Relaxed structures: Cmc21 Si2N2O(010) on R-3m B(10-11)

1 cell of Si2N2O(010) on 2 of B(10-11), with [001] along [1-210]; the film is strained by +1.0% and −0.8% in the plane and −0.2% along its normal. The learned potential PET-MAD placed the film on the substrate, for up to three pairs of terminations. DFT then relaxed up to 6 Å on each side of the interface, with the rest of the substrate held and the rest of the film rigid, and the same atoms of each slab alone.

The interface (96 B, 28 N, 14 O and 28 Si atoms), relaxed in r2SCAN+rVV10:
166
Lattice="4.896 0 0 0 8.805 0 0 0 48" pbc="T T F"
B 2.449 1.077 6.776
B 2.45 2.673 6.824
B 0.001 5.48 6.776
B 0.002 7.075 6.824
B 0.896 1.88 7.212
B 3.997 1.881 7.213
B 1.549 6.283 7.213
B 3.344 6.282 7.212
B 1.558 0.407 8.072
B 3.336 0.406 8.073
B 1.574 3.313 8.138
B 3.324 3.313 8.139
B 0.888 4.809 8.073
B 4.006 4.809 8.072
B 0.876 7.715 8.139
B 4.022 7.715 8.138
B 1.007 1.838 9.004
B 3.891 1.838 9.004
B 1.443 6.241 9.004
B 3.455 6.24 9.004
B 2.448 0.91 9.488
B 0 5.313 9.488
B 2.448 2.693 9.574
B 0 7.095 9.574
B 0.001 2.365 10.61
B 2.449 6.767 10.61
B 0 4.169 10.704
B 2.448 8.572 10.704
B 1.443 3.222 11.187
B 3.453 3.222 11.187
B 1.005 7.624 11.187
B 3.891 7.624 11.187
B 0.871 1.752 12.034
B 4.025 1.752 12.034
B 1.577 6.155 12.034
B 3.319 6.155 12.034
B 1.577 0.247 12.114
B 3.319 0.247 12.114
B 0.871 4.649 12.114
B 4.025 4.649 12.114
B 1.443 3.18 12.96
B 3.453 3.18 12.96
B 1.005 7.582 12.96
B 3.891 7.582 12.96
B 0 2.237 13.462
B 2.448 6.639 13.462
B 0 4.024 13.554
B 2.448 8.427 13.554
B 2.448 3.739 14.609
B 0 8.141 14.609
B 0 1.123 14.7
B 2.448 5.526 14.7
B 1.443 0.18 15.203
B 3.453 0.18 15.203
B 1.005 4.583 15.203
B 3.891 4.583 15.203
B 1.577 3.114 16.049
B 3.319 3.114 16.049
B 0.871 7.516 16.049
B 4.025 7.516 16.049
B 0.871 1.608 16.129
B 4.025 1.608 16.129
B 1.577 6.01 16.129
B 3.319 6.01 16.129
B 1.443 0.139 16.976
B 3.453 0.139 16.976
B 1.005 4.541 16.976
B 3.891 4.541 16.976
B 2.451 3.603 17.469
B 4.893 8.001 17.483
B 0.002 0.984 17.57
B 2.444 5.381 17.567
B 2.455 0.701 18.613
B 0.001 5.112 18.639
B 2.456 2.481 18.682
B 4.894 6.896 18.736
B 1.016 1.539 19.17
B 3.884 1.538 19.205
B 1.471 5.941 19.221
B 3.462 5.943 19.28
B 0.863 4.469 20.043
B 1.58 0.109 20.066
B 3.324 0.103 20.1
B 1.57 2.963 20.088
B 3.332 2.966 20.111
B 4.053 4.468 20.085
B 0.893 7.388 20.143
B 4.025 7.386 20.19
B 0.894 1.542 20.951
B 3.992 1.542 20.993
B 1.355 5.88 20.965
B 3.6 5.869 21.075
B 2.434 0.696 21.492
B 2.436 2.453 21.533
B 0.049 4.985 21.561
B 0.059 6.839 21.611
O 2.442 5.635 21.932
Si 2.042 3.954 22.741
Si 1.942 8.21 22.846
N 0.358 4.3 22.888
N 0.368 7.574 22.926
N 2.796 4.032 24.281
N 2.791 7.957 24.297
Si 4.469 4.442 24.407
Si 4.455 7.475 24.444
O 4.496 5.961 24.993
O 2.271 1.573 25.207
Si 2.039 3.147 25.534
Si 2.031 0.018 25.578
N 0.356 3.487 25.631
N 0.352 8.452 25.645
N 2.809 3.481 27.037
N 2.81 8.464 27.055
Si 4.495 0.004 27.171
Si 4.495 3.138 27.153
O 4.76 1.57 27.504
O 2.295 5.965 27.906
Si 2.04 4.404 28.266
Si 2.039 7.523 28.264
N 0.355 4.059 28.409
N 0.356 7.869 28.409
N 2.804 4.058 29.776
N 2.803 7.868 29.776
Si 4.488 4.405 29.92
Si 4.487 7.524 29.919
O 4.748 5.964 30.28
O 2.3 1.561 30.645
Si 2.04 0.001 31.005
Si 2.039 3.12 31.003
N 0.356 3.466 31.148
N 0.355 8.462 31.148
N 2.803 3.466 32.515
N 2.804 8.46 32.515
Si 4.488 0.002 32.66
Si 4.487 3.121 32.658
O 4.748 1.562 33.019
O 2.3 5.963 33.384
Si 2.04 4.404 33.744
Si 2.039 7.523 33.742
N 0.355 4.059 33.887
N 0.356 7.869 33.887
N 2.804 4.058 35.255
N 2.803 7.868 35.254
Si 4.488 4.405 35.398
Si 4.487 7.524 35.397
O 4.748 5.964 35.758
O 2.286 1.561 36.115
Si 2.041 -0.001 36.483
Si 2.042 3.122 36.483
N 0.36 3.473 36.627
N 0.358 8.456 36.625
N 2.808 3.457 37.992
N 2.809 8.474 37.992
Si 4.482 0.021 38.119
Si 4.481 3.104 38.119
O 4.776 1.563 38.482
O 2.15 5.964 38.674
Si 2.074 4.423 39.235
Si 2.073 7.506 39.234
N 0.386 4.021 39.369
N 0.385 7.907 39.367
Si 4.35 4.628 40.607
Si 4.347 7.301 40.604
N 2.804 4.24 40.73
N 2.802 7.687 40.731
O 0.105 5.966 41.289

The strained slab of Cmc21 Si2N2O(010) alone (28 N, 14 O and 28 Si atoms), relaxed in r2SCAN+rVV10:
70
Lattice="4.896 0 0 0 8.805 0 0 0 32" pbc="T T F"
O 2.547 5.947 6.54
N 0.357 4.216 7.091
N 0.357 7.677 7.091
Si 1.9 4.606 7.219
Si 1.9 7.286 7.219
N 2.836 3.995 8.454
N 2.836 7.898 8.454
Si 4.525 4.404 8.586
Si 4.525 7.489 8.585
O 4.583 5.946 9.143
O 2.338 1.544 9.341
Si 2.039 0.002 9.707
Si 2.04 3.085 9.708
N 0.367 3.44 9.834
N 0.366 8.453 9.834
N 2.812 3.457 11.201
N 2.812 8.435 11.2
Si 4.497 3.106 11.345
Si 4.497 8.787 11.345
O 4.743 1.544 11.714
O 2.303 5.946 12.075
Si 2.046 4.386 12.435
Si 2.045 7.505 12.433
N 0.361 4.042 12.577
N 0.361 7.851 12.578
N 2.81 4.04 13.945
N 2.808 7.851 13.944
Si 4.494 4.387 14.089
Si 4.493 7.506 14.088
O 4.753 5.947 14.448
O 2.305 1.544 14.813
Si 2.045 3.103 15.172
Si 2.046 8.789 15.174
N 0.361 3.449 15.317
N 0.361 8.444 15.316
N 2.808 3.448 16.683
N 2.81 8.443 16.684
Si 4.493 3.104 16.827
Si 4.494 8.79 16.828
O 4.753 1.545 17.188
O 2.305 5.946 17.553
Si 2.046 4.386 17.913
Si 2.045 7.505 17.911
N 0.361 4.042 18.055
N 0.361 7.851 18.056
N 2.81 4.04 19.423
N 2.808 7.851 19.422
Si 4.494 4.387 19.567
Si 4.493 7.506 19.566
O 4.753 5.947 19.927
O 2.291 1.543 20.284
Si 2.047 3.104 20.652
Si 2.046 8.787 20.652
N 0.365 3.455 20.795
N 0.363 8.439 20.794
N 2.813 3.44 22.161
N 2.814 8.457 22.161
Si 4.487 0.004 22.288
Si 4.487 3.087 22.288
O 4.782 1.545 22.651
O 2.155 5.947 22.842
Si 2.079 4.406 23.404
Si 2.078 7.489 23.403
N 0.391 4.004 23.538
N 0.391 7.89 23.535
Si 4.355 4.61 24.776
Si 4.353 7.284 24.772
N 2.809 4.223 24.898
N 2.807 7.67 24.899
O 0.11 5.949 25.458

The interface (96 B, 28 N, 14 O and 28 Si atoms), relaxed in r2SCAN+rVV10:
166
Lattice="4.896 0 0 0 8.805 0 0 0 48" pbc="T T F"
B 2.449 1.077 6.995
B 2.45 2.673 7.044
B 0.001 5.48 6.995
B 0.002 7.075 7.044
B 0.896 1.88 7.431
B 3.997 1.881 7.433
B 1.549 6.283 7.433
B 3.344 6.282 7.431
B 1.558 0.407 8.291
B 3.336 0.406 8.292
B 0.888 4.809 8.292
B 4.006 4.809 8.291
B 1.574 3.313 8.357
B 3.324 3.313 8.358
B 0.876 7.715 8.358
B 4.022 7.715 8.357
B 1.007 1.838 9.223
B 3.891 1.838 9.223
B 1.443 6.241 9.223
B 3.455 6.24 9.223
B 2.448 0.91 9.707
B 0 5.313 9.707
B 2.448 2.693 9.794
B 0 7.095 9.794
B 0.001 2.365 10.83
B 2.449 6.767 10.83
B 0 4.169 10.923
B 2.448 8.572 10.923
B 1.443 3.222 11.406
B 3.453 3.222 11.406
B 1.005 7.624 11.406
B 3.891 7.624 11.406
B 1.577 0.247 12.333
B 3.319 0.247 12.333
B 0.871 1.752 12.253
B 4.025 1.752 12.253
B 0.871 4.649 12.333
B 4.025 4.649 12.333
B 1.577 6.155 12.253
B 3.319 6.155 12.253
B 1.443 3.18 13.18
B 3.453 3.18 13.18
B 1.005 7.582 13.18
B 3.891 7.582 13.18
B 0 2.237 13.682
B 2.448 6.639 13.682
B 0 4.024 13.773
B 2.448 8.427 13.773
B 2.448 3.739 14.828
B 0 8.141 14.828
B 0 1.123 14.92
B 2.448 5.526 14.92
B 1.443 0.18 15.422
B 3.453 0.18 15.422
B 1.005 4.583 15.422
B 3.891 4.583 15.422
B 0.871 1.608 16.349
B 4.025 1.608 16.349
B 1.577 3.114 16.268
B 3.319 3.114 16.268
B 1.577 6.01 16.349
B 3.319 6.01 16.349
B 0.871 7.516 16.268
B 4.025 7.516 16.268
B 1.443 0.139 17.195
B 3.453 0.139 17.195
B 1.005 4.541 17.195
B 3.891 4.541 17.195
B 2.447 3.598 17.695
B 0.005 8.008 17.683
B 4.888 0.988 17.805
B 2.45 5.389 17.789
B 0.001 5.081 18.82
B 2.445 0.689 18.87
B 2.442 2.486 18.943
B 0.003 6.893 18.911
B 3.896 1.532 19.434
B 1.42 5.934 19.424
B 3.448 5.936 19.352
B 1.021 1.529 19.477
B 1.594 0.09 20.342
B 3.319 0.103 20.332
B 0.846 4.481 20.32
B 4.014 4.488 20.257
B 4.001 7.354 20.305
B 1.587 2.949 20.383
B 3.333 2.938 20.368
B 0.852 7.365 20.366
B 3.306 5.91 21.098
B 4.043 1.504 21.225
B 1.508 5.91 21.217
B 0.946 1.503 21.298
B 4.841 5.036 21.706
B 4.84 6.801 21.74
B 2.472 0.535 21.876
B 2.486 2.484 21.895
N 2.555 8.411 23.047
N 2.568 3.401 23.063
Si 3.958 4.459 23.39
Si 3.955 7.366 23.399
O 3.429 5.908 24.012
O 1.466 1.508 24.428
Si 1.587 8.733 24.449
Si 1.591 3.087 24.458
N 4.881 3.653 24.606
N 4.875 8.177 24.61
N 2.416 3.526 25.906
N 2.415 8.3 25.901
Si 4.078 3.118 26.056
Si 4.076 8.713 26.057
O 4.241 1.513 26.264
O 1.822 5.915 26.875
Si 1.625 4.353 27.191
Si 1.623 7.477 27.189
N 4.85 3.952 27.349
N 4.849 7.879 27.349
N 2.397 4.009 28.699
N 2.395 7.819 28.698
Si 4.081 4.356 28.843
Si 4.08 7.475 28.842
O 4.34 5.916 29.202
O 1.892 1.512 29.567
Si 1.632 3.072 29.926
Si 1.633 8.758 29.928
N 4.844 3.417 30.071
N 4.844 8.413 30.07
N 2.395 3.417 31.437
N 2.397 8.412 31.438
Si 4.08 3.073 31.581
Si 4.081 8.759 31.582
O 4.34 1.513 31.941
O 1.892 5.915 32.306
Si 1.633 4.355 32.667
Si 1.632 7.474 32.665
N 4.844 4.011 32.809
N 4.844 7.82 32.81
N 2.397 4.009 34.177
N 2.395 7.819 34.176
Si 4.081 4.356 34.321
Si 4.08 7.475 34.32
O 4.34 5.916 34.68
O 1.892 1.512 35.045
Si 1.632 3.072 35.404
Si 1.633 8.758 35.406
N 4.844 3.417 35.549
N 4.844 8.413 35.548
N 2.397 3.441 36.909
N 2.397 8.389 36.91
Si 4.081 3.085 37.063
Si 4.082 8.743 37.063
O 4.314 1.512 37.419
O 1.94 5.914 37.928
Si 1.631 4.345 38.162
Si 1.63 7.484 38.16
N 4.841 4.034 38.278
N 4.84 7.795 38.279
N 2.421 7.976 39.649
N 2.421 3.855 39.651
Si 4.098 4.312 39.86
Si 4.097 7.517 39.859
O 4.164 5.915 40.14
Si 1.438 0.07 40.685
Si 1.438 2.954 40.685
N 4.825 3.359 41.023
N 4.823 8.475 41.019
O 2.06 1.512 41.098

The strained slab of Cmc21 Si2N2O(010) alone (28 N, 14 O and 28 Si atoms), relaxed in r2SCAN+rVV10:
70
Lattice="4.896 0 0 0 8.805 0 0 0 32" pbc="T T F"
O 4.513 5.893 7.022
N 2.41 4.016 7.079
N 2.41 7.77 7.078
Si 3.91 4.443 7.43
Si 3.909 7.341 7.429
O 1.725 1.49 7.974
Si 1.675 3.09 8.261
Si 1.674 8.695 8.26
N 4.894 3.558 8.477
N 4.894 8.227 8.476
N 2.419 3.373 9.839
N 2.419 8.412 9.838
Si 4.105 3.058 9.964
Si 4.104 8.726 9.963
O 4.423 1.49 10.199
O 1.906 5.892 10.692
Si 1.662 4.322 11.058
Si 1.661 7.462 11.057
N 4.871 3.968 11.212
N 4.871 7.816 11.211
N 2.422 3.986 12.576
N 2.421 7.796 12.575
Si 4.106 4.333 12.72
Si 4.105 7.452 12.719
O 4.365 5.893 13.079
O 1.918 1.489 13.444
Si 1.657 3.049 13.803
Si 1.658 8.735 13.804
N 4.869 3.395 13.947
N 4.869 8.39 13.947
N 2.421 3.394 15.314
N 2.422 8.389 15.315
Si 4.105 3.05 15.458
Si 4.106 8.736 15.459
O 4.365 1.49 15.818
O 1.918 5.892 16.183
Si 1.658 4.332 16.543
Si 1.657 7.451 16.542
N 4.869 3.988 16.686
N 4.869 7.797 16.686
N 2.422 3.986 18.054
N 2.421 7.796 18.053
Si 4.106 4.333 18.198
Si 4.105 7.452 18.197
O 4.365 5.893 18.557
O 1.918 1.489 18.922
Si 1.657 3.049 19.281
Si 1.658 8.735 19.282
N 4.869 3.395 19.425
N 4.869 8.39 19.425
N 2.422 3.418 20.786
N 2.423 8.366 20.786
Si 4.107 3.062 20.939
Si 4.108 8.72 20.94
O 4.339 1.489 21.296
O 1.966 5.891 21.805
Si 1.657 4.322 22.039
Si 1.656 7.461 22.037
N 4.866 4.011 22.155
N 4.866 7.772 22.155
N 2.446 3.832 23.528
N 2.447 7.953 23.526
Si 4.123 4.29 23.736
Si 4.122 7.494 23.736
O 4.19 5.892 24.017
Si 1.464 0.048 24.562
Si 1.464 2.931 24.562
N 4.85 3.336 24.899
N 4.849 8.452 24.896
O 2.086 1.489 24.974
